Relaxed point defects in TiSn5O12 (P2/c)

Each is one defect in a periodic cell, named by the atoms that it adds and removes. Nearby atoms may have rearranged, and its site needn't be the most stable one. Unless it was free, the lattice is the bulk crystal's, which may come from another functional.

One interstitial H atom (HO48Sn20Ti4, charge +1), loosely relaxed in r2SCAN+rVV10:
73
Lattice="6.9672 -5.6961 0.0019 6.9672 5.6961 0.0019 -2.4897 0 10.4404" pbc="T T T"
O 5.93 -2.237 0.527
O 5.921 3.443 0.519
O 5.857 0.63 0.744
O 12.803 0.604 0.74
Sn 7.897 -1.817 0.835
Sn 11.384 -0.969 0.842
Sn 7.906 3.82 0.846
Sn 4.447 -0.923 0.898
O 3.021 0.608 1.084
O 10.007 0.588 1.054
O 9.864 -2.257 1.223
O 2.931 -2.24 1.202
O 7.796 2.197 2.259
O 7.736 -3.436 2.416
O 0.715 -0.575 2.378
O 7.713 -0.565 2.392
Ti 6.207 -4.884 2.617
Ti 6.357 1.009 2.599
Sn 2.901 1.899 2.618
Sn 9.831 1.903 2.587
O 5.014 -0.582 2.825
O 11.923 -0.635 2.816
O 4.91 -3.539 2.953
O 4.914 2.194 2.968
H 7.395 -2.97 3.285
O 2.809 -2.237 3.981
O 9.762 -2.227 4.003
O 2.679 0.611 4.145
O 9.702 0.633 4.155
Sn 4.8 -1.88 4.337
Sn 1.289 -0.937 4.318
Sn 8.288 -0.852 4.337
Sn 4.778 3.8 4.399
O -0.144 0.611 4.462
O 6.85 0.638 4.476
O 6.846 -2.297 4.558
O 6.767 3.459 4.693
O 4.731 -3.432 5.722
O 4.701 2.24 5.754
O 4.629 -0.632 5.937
O 11.587 -0.612 5.97
Sn 6.692 -3.842 6.083
Sn 3.223 0.927 6.111
Sn 10.208 0.967 6.135
Sn 6.691 1.89 6.086
O 1.797 -0.584 6.283
O 8.78 -0.564 6.294
O 1.706 2.25 6.417
O 8.681 2.272 6.431
O 6.568 -2.178 7.428
O 6.564 3.522 7.484
O -0.511 0.592 7.619
O 6.455 0.59 7.595
Sn 1.634 -1.872 7.834
Sn 8.6 -1.889 7.808
Ti 5.115 -0.995 7.802
Ti 5.112 4.698 7.839
O 3.76 0.572 8.04
O 10.743 0.598 8.061
O 3.677 -2.184 8.176
O 3.662 3.514 8.173
O 1.545 2.264 9.223
O 8.524 2.26 9.222
O 8.405 -0.59 9.341
O 1.453 -0.575 9.376
Sn 0.03 0.945 9.547
Sn 7.001 0.953 9.522
Sn 3.539 -3.814 9.586
Sn 3.537 1.868 9.562
O -1.367 -0.621 9.694
O 5.612 -0.622 9.662
O 5.512 2.245 9.916
O 5.509 -3.471 10.009

One interstitial H atom (HO48Sn20Ti4, charge -1), loosely relaxed in r2SCAN+rVV10:
73
Lattice="6.9672 -5.6961 0.0019 6.9672 5.6961 0.0019 -2.4897 0 10.4404" pbc="T T T"
O 5.904 -2.226 0.496
O 5.953 3.48 0.524
O 12.827 0.641 0.737
Sn 7.867 -1.845 0.847
O 5.837 0.63 0.755
Sn 4.408 -0.916 0.892
Sn 11.418 -0.917 0.889
Sn 7.971 3.879 0.853
O 2.634 0.204 1.001
O 10.024 0.624 1.046
O 2.976 -2.341 1.165
O 9.808 -2.074 1.195
H 4.154 1.781 1.322
O 7.813 -3.527 2.237
O 7.841 2.199 2.257
O 0.618 -0.641 2.436
O 7.683 -0.598 2.412
Sn 2.928 1.857 2.487
Ti 6.37 -4.692 2.603
Sn 9.856 1.882 2.607
Ti 6.407 1.017 2.654
O 4.969 -0.553 2.82
O 11.922 -0.548 2.831
O 4.923 -3.498 2.959
O 5.158 2.207 3.186
O 9.81 -2.284 3.968
O 2.807 -2.222 3.975
O 2.687 0.637 4.126
O 9.675 0.594 4.149
Sn 4.796 -1.853 4.339
Sn 8.292 -0.975 4.31
Sn 1.298 -0.904 4.325
Sn 4.819 3.851 4.36
O -0.124 0.646 4.475
O 6.909 0.602 4.511
O 6.77 -2.24 4.698
O 6.799 3.521 4.801
O 4.677 -3.427 5.727
O 4.698 2.3 5.811
O 4.618 -0.593 5.943
O 11.576 -0.6 5.95
Sn 6.652 -3.811 6.076
Sn 10.176 0.942 6.112
Sn 3.22 0.975 6.096
Sn 6.679 1.877 6.072
O 1.828 -0.571 6.283
O 8.785 -0.616 6.282
O 1.676 2.255 6.437
O 8.671 2.259 6.422
O 6.53 -2.173 7.475
O 6.562 3.504 7.506
O -0.524 0.576 7.579
O 6.467 0.591 7.604
Sn 1.63 -1.88 7.807
Sn 8.556 -1.892 7.838
Ti 5.088 -0.964 7.82
Ti 5.078 4.653 7.797
O 3.757 0.615 8.042
O 10.718 0.593 8.033
O 3.664 -2.172 8.159
O 3.619 3.498 8.169
O 1.514 2.238 9.241
O 8.522 2.248 9.189
O 1.46 -0.584 9.334
O 8.413 -0.574 9.353
Sn -0.015 0.894 9.517
Sn 6.99 0.956 9.542
Sn 3.535 -3.819 9.562
O -1.464 -0.651 9.605
Sn 3.525 1.889 9.601
O 5.566 -0.594 9.672
O 5.508 -3.441 9.904
O 5.511 2.263 9.92

One interstitial H atom (HO48Sn20Ti4, charge +1), loosely relaxed in HSE06:
73
Lattice="6.9672 -5.6961 0.0019 6.9672 5.6961 0.0019 -2.4897 0 10.4404" pbc="T T T"
O 5.941 -2.219 0.516
O 5.925 3.461 0.506
O 12.795 0.619 0.749
Sn 7.906 -1.816 0.826
Sn 11.387 -0.958 0.84
O 5.847 0.645 0.75
Sn 7.908 3.817 0.847
Sn 4.449 -0.92 0.9
O 3.03 0.617 1.08
O 10.011 0.595 1.051
O 2.928 -2.232 1.216
O 9.868 -2.247 1.23
O 7.794 2.18 2.255
O 7.742 -3.444 2.417
O 0.701 -0.594 2.381
O 7.706 -0.581 2.39
Ti 6.195 -4.89 2.623
Ti 6.359 1.002 2.601
Sn 2.914 1.901 2.617
Sn 9.827 1.905 2.591
O 5.018 -0.596 2.825
O 11.931 -0.641 2.818
O 4.904 -3.555 2.956
O 4.921 2.183 2.97
H 7.422 -2.981 3.252
O 2.81 -2.229 3.975
O 9.773 -2.222 3.991
O 2.673 0.621 4.147
O 9.686 0.638 4.158
Sn 4.799 -1.887 4.341
Sn 1.289 -0.929 4.314
Sn 8.285 -0.857 4.333
Sn 4.779 3.796 4.404
O -0.14 0.62 4.459
O 6.861 0.648 4.471
O 6.838 -2.289 4.566
O 6.764 3.473 4.708
O 4.728 -3.447 5.715
O 4.703 2.222 5.739
O 4.621 -0.644 5.945
O 11.576 -0.624 5.977
Sn 6.688 -3.833 6.081
Sn 3.218 0.923 6.114
Sn 10.203 0.957 6.138
Sn 6.691 1.893 6.085
O 1.808 -0.597 6.278
O 8.786 -0.581 6.288
O 1.698 2.241 6.429
O 8.675 2.259 6.446
O 6.563 -2.164 7.425
O 6.561 3.534 7.483
O -0.518 0.608 7.619
O 6.45 0.605 7.598
Sn 1.633 -1.875 7.833
Sn 8.598 -1.893 7.809
Ti 5.112 -0.99 7.801
Ti 5.111 4.701 7.84
O 3.768 0.591 8.039
O 10.747 0.614 8.061
O 3.677 -2.166 8.18
O 3.663 3.528 8.175
O 1.549 2.252 9.21
O 8.53 2.253 9.215
O 8.393 -0.6 9.344
O 1.444 -0.588 9.381
Sn 0.031 0.938 9.544
Sn 7.003 0.953 9.519
Sn 3.542 -3.805 9.587
Sn 3.537 1.877 9.565
O -1.36 -0.631 9.69
O 5.619 -0.625 9.659
O 5.509 2.233 9.929
O 5.51 -3.477 10.014

One interstitial H atom (HO48Sn20Ti4, atomic moments summing to 0.9 μB), loosely relaxed in HSE06:
73
Lattice="6.9672 -5.6961 0.0019 6.9672 5.6961 0.0019 -2.4897 0 10.4404" pbc="T T T"
O 5.947 -2.219 0.513
O 5.923 3.442 0.501
O 5.851 0.634 0.747
O 12.756 0.592 0.657
Sn 7.917 -1.824 0.831
Sn 4.45 -0.931 0.906
Sn 11.399 -0.942 0.852
Sn 7.894 3.818 0.853
O 9.976 0.596 1.048
O 3.044 0.621 1.082
O 2.917 -2.224 1.205
O 9.882 -2.248 1.214
O 7.79 2.173 2.251
O 7.8 -3.403 2.408
O 0.722 -0.6 2.38
O 7.701 -0.583 2.393
Ti 6.221 -4.853 2.596
Ti 6.359 0.995 2.602
Sn 2.924 1.912 2.618
Sn 9.825 1.912 2.589
O 11.895 -0.664 2.809
O 5.018 -0.591 2.828
O 4.845 -3.496 2.947
O 4.928 2.172 2.971
H 7.45 -2.978 3.263
O 2.783 -2.218 3.987
O 9.77 -2.223 4.006
O 2.697 0.622 4.146
O 9.667 0.644 4.163
Sn 4.784 -1.906 4.33
Sn 1.274 -0.908 4.324
Sn 8.283 -0.862 4.336
Sn 4.792 3.816 4.381
O 6.858 0.643 4.475
O 6.833 -2.284 4.577
O -0.099 0.597 4.551
O 6.77 3.459 4.705
O 4.727 -3.447 5.729
O 4.704 2.232 5.735
O 4.628 -0.65 5.941
O 11.567 -0.633 5.981
Sn 6.698 -3.841 6.084
Sn 3.229 0.925 6.11
Sn 10.203 0.956 6.129
Sn 6.687 1.898 6.081
O 1.834 -0.602 6.292
O 8.78 -0.581 6.292
O 1.712 2.245 6.44
O 8.673 2.252 6.452
O 6.566 -2.168 7.43
O 6.562 3.541 7.476
O -0.519 0.608 7.634
O 6.444 0.607 7.595
Sn 1.632 -1.877 7.835
Sn 8.602 -1.895 7.814
Ti 5.113 -0.997 7.796
Ti 5.109 4.708 7.838
O 3.773 0.591 8.037
O 10.749 0.612 8.047
O 3.677 -2.171 8.18
O 3.664 3.529 8.18
O 1.554 2.239 9.205
O 8.519 2.255 9.206
O 8.369 -0.615 9.341
O 1.449 -0.59 9.385
Sn 6.999 0.947 9.521
Sn 3.534 -3.817 9.585
Sn 0.032 0.935 9.554
Sn 3.541 1.872 9.568
O -1.354 -0.638 9.689
O 5.608 -0.631 9.655
O 5.511 2.233 9.921
O 5.511 -3.481 10.009

One interstitial H atom (HO48Sn20Ti4, charge -1), loosely relaxed in HSE06:
73
Lattice="6.9672 -5.6961 0.0019 6.9672 5.6961 0.0019 -2.4897 0 10.4404" pbc="T T T"
O 5.883 -2.207 0.476
O 5.928 3.48 0.499
O 12.797 0.632 0.735
O 5.798 0.659 0.746
Sn 7.839 -1.84 0.815
Sn 4.403 -0.877 0.885
Sn 11.382 -0.938 0.873
Sn 7.931 3.82 0.858
O 2.734 0.36 0.964
O 10.039 0.638 1.028
O 9.777 -2.115 1.106
O 2.96 -2.27 1.187
H 4.252 1.906 1.771
O 7.746 -3.53 2.223
O 7.885 2.174 2.223
O 0.665 -0.64 2.412
O 7.716 -0.629 2.403
Sn 2.769 1.849 2.491
Ti 6.318 -4.733 2.595
Sn 9.862 1.895 2.593
Ti 6.43 0.992 2.667
O 4.992 -0.565 2.82
O 11.942 -0.59 2.808
O 4.92 -3.519 2.952
O 5.429 2.268 3.235
O 9.823 -2.269 3.943
O 2.82 -2.222 3.975
O 2.655 0.636 4.142
O 9.694 0.599 4.142
Sn 4.805 -1.859 4.336
Sn 8.305 -0.969 4.309
Sn 1.3 -0.912 4.322
Sn 4.824 3.845 4.373
O -0.13 0.647 4.451
O 6.95 0.593 4.523
O 6.776 -2.233 4.7
O 6.804 3.575 4.88
O 4.686 -3.443 5.711
O 4.697 2.263 5.772
O 4.607 -0.613 5.942
O 11.565 -0.619 5.961
Sn 6.656 -3.813 6.058
Sn 10.182 0.936 6.112
Sn 3.214 0.958 6.1
Sn 6.679 1.879 6.066
O 1.828 -0.582 6.285
O 8.804 -0.631 6.275
O 1.67 2.243 6.436
O 8.668 2.242 6.441
O 6.53 -2.168 7.465
O 6.545 3.504 7.522
O -0.545 0.59 7.569
O 6.454 0.599 7.593
Sn 1.617 -1.883 7.807
Sn 8.558 -1.895 7.825
Ti 5.082 -0.981 7.806
Ti 5.077 4.653 7.822
O 3.759 0.62 8.03
O 10.717 0.598 8.036
O 3.656 -2.164 8.155
O 3.621 3.505 8.165
O 1.515 2.236 9.213
O 8.51 2.243 9.183
O 1.441 -0.586 9.325
O 8.398 -0.582 9.338
Sn -0.023 0.91 9.486
Sn 6.981 0.945 9.522
Sn 3.51 -3.823 9.564
O -1.441 -0.674 9.626
O 5.555 -0.6 9.648
Sn 3.511 1.878 9.584
O 5.473 -3.463 9.901
O 5.493 2.233 9.918
